Relaxed crystal structures

Rb2CuCl4 (Cmce), relaxed in PBE:
{"group": "Cmce", "cell": {"a": 15.759, "b": 7.329, "c": 7.329}, "sites": [["Rb", "8d", 0.3623, 0, 0], ["Cu", "4a", 0, 0, 0], ["Cl", "8d", 0.1503, 0, 0], ["Cl", "8f", 0, 0.2206, 0.2206]]}

Rb2CrCl4 (Cmce), relaxed in PBE:
{"group": "Cmce", "cell": {"a": 15.999, "b": 7.269, "c": 7.269}, "sites": [["Rb", "8d", 0.3606, 0, 0], ["Cr", "4a", 0, 0, 0], ["Cl", "8d", 0.1522, 0, 0], ["Cl", "8f", 0, 0.2353, 0.2353]]}

Rb2MnCl6 (Fm-3m), relaxed in PBE:
{"group": "Fm-3m", "cell": {"a": 10.142}, "sites": [["Rb", "8c", 0.25, 0.25, 0.25], ["Mn", "4a", 0, 0, 0], ["Cl", "24e", 0.2259, 0, 0]]}

Rb2CuCrCl6 (Fm-3m), relaxed in PBE:
{"group": "Fm-3m", "cell": {"a": 9.902}, "sites": [["Rb", "8c", 0.25, 0.25, 0.25], ["Cr", "4a", 0, 0, 0], ["Cu", "4b", 0.5, 0.5, 0.5], ["Cl", "24e", 0.2429, 0, 0]]}

RbCrCl3 (Pm-3m), relaxed in PBE:
{"group": "Pm-3m", "cell": {"a": 5.012}, "sites": [["Rb", "1a", 0, 0, 0], ["Cr", "1b", 0.5, 0.5, 0.5], ["Cl", "3c", 0, 0.5, 0.5]]}

RbMnCl4 (R-3), relaxed in PBE:
{"group": "R-3", "cell": {"a": 14.525, "c": 8.808}, "sites": [["Rb", "9d", 0.5, 0, 0.5], ["Mn", "9e", 0.5, 0, 0], ["Cl", "18f", 0.809, 0.905, 0.1798], ["Cl", "18f", 0.7417, 0.9851, 0.4782]]}

Rb2FeCl6 (I4/mmm), relaxed in PBE:
{"group": "I4/mmm", "cell": {"a": 7.283, "c": 9.768}, "sites": [["Rb", "4d", 0, 0.5, 0.25], ["Fe", "2a", 0, 0, 0], ["Cl", "4e", 0, 0, 0.2309], ["Cl", "8h", 0.2298, 0.2298, 0]]}

Rb2Mn3Cl12 (Fmmm), relaxed in PBE:
{"group": "Fmmm", "cell": {"a": 13.858, "b": 13.934, "c": 9.887}, "sites": [["Rb", "8d", 0.25, 0, 0.25], ["Mn", "4b", 0, 0, 0.5], ["Mn", "8e", 0.25, 0.25, 0], ["Cl", "8i", 0, 0, 0.2768], ["Cl", "8f", 0.25, 0.25, 0.25], ["Cl", "16o", 0.1375, 0.1379, 0], ["Cl", "16o", 0.3743, 0.125, 0]]}

CuFeCl4 (P-42c), relaxed in PBE:
{"group": "P-42c", "cell": {"a": 5.655, "c": 10.207}, "sites": [["Cu", "2e", 0, 0, 0], ["Fe", "2b", 0.5, 0, 0.25], ["Cl", "8n", 0.2639, 0.2185, 0.1234]]}

CuMnCl4 (I-4), relaxed in PBE:
{"group": "I-4", "cell": {"a": 6.618, "c": 8.396}, "sites": [["Cu", "2a", 0, 0, 0], ["Mn", "2c", 0, 0.5, 0.25], ["Cl", "8g", 0.1726, 0.2344, 0.1492]]}

Rb2CuMnCl6 (I4/mmm), relaxed in PBE:
{"group": "I4/mmm", "cell": {"a": 7.305, "c": 9.952}, "sites": [["Rb", "4d", 0, 0.5, 0.25], ["Mn", "2a", 0, 0, 0], ["Cu", "2b", 0, 0, 0.5], ["Cl", "4e", 0, 0, 0.2792], ["Cl", "8h", 0.2241, 0.2241, 0]]}

CuVCl4 (I-4), relaxed in PBE:
{"group": "I-4", "cell": {"a": 5.865, "c": 10.204}, "sites": [["Cu", "2a", 0, 0, 0], ["V", "2c", 0, 0.5, 0.25], ["Cl", "8g", 0.2039, 0.2581, 0.1254]]}

Rb2CuMnCl6 (P42/mnm), relaxed in PBE:
{"group": "P4_2/mnm", "cell": {"a": 7.099, "c": 10.475}, "sites": [["Rb", "4d", 0, 0.5, 0.25], ["Mn", "2a", 0, 0, 0], ["Cu", "2b", 0, 0, 0.5], ["Cl", "4f", 0.279, 0.279, 0], ["Cl", "4g", 0.2317, 0.7683, 0], ["Cl", "4e", 0, 0, 0.221]]}

RbFeCl3 (Amm2), relaxed in PBE:
{"group": "Amm2", "cell": {"a": 5.817, "b": 7.341, "c": 12.456}, "sites": [["Rb", "2a", 0, 0, 0], ["Rb", "2b", 0.5, 0, 0.3305], ["Fe", "4c", 0.2268, 0, 0.666], ["Cl", "2a", 0, 0, 0.5033], ["Cl", "2b", 0.5, 0, 0.8211], ["Cl", "4d", 0, 0.2468, 0.7461], ["Cl", "4e", 0.5, 0.2312, 0.5878]]}
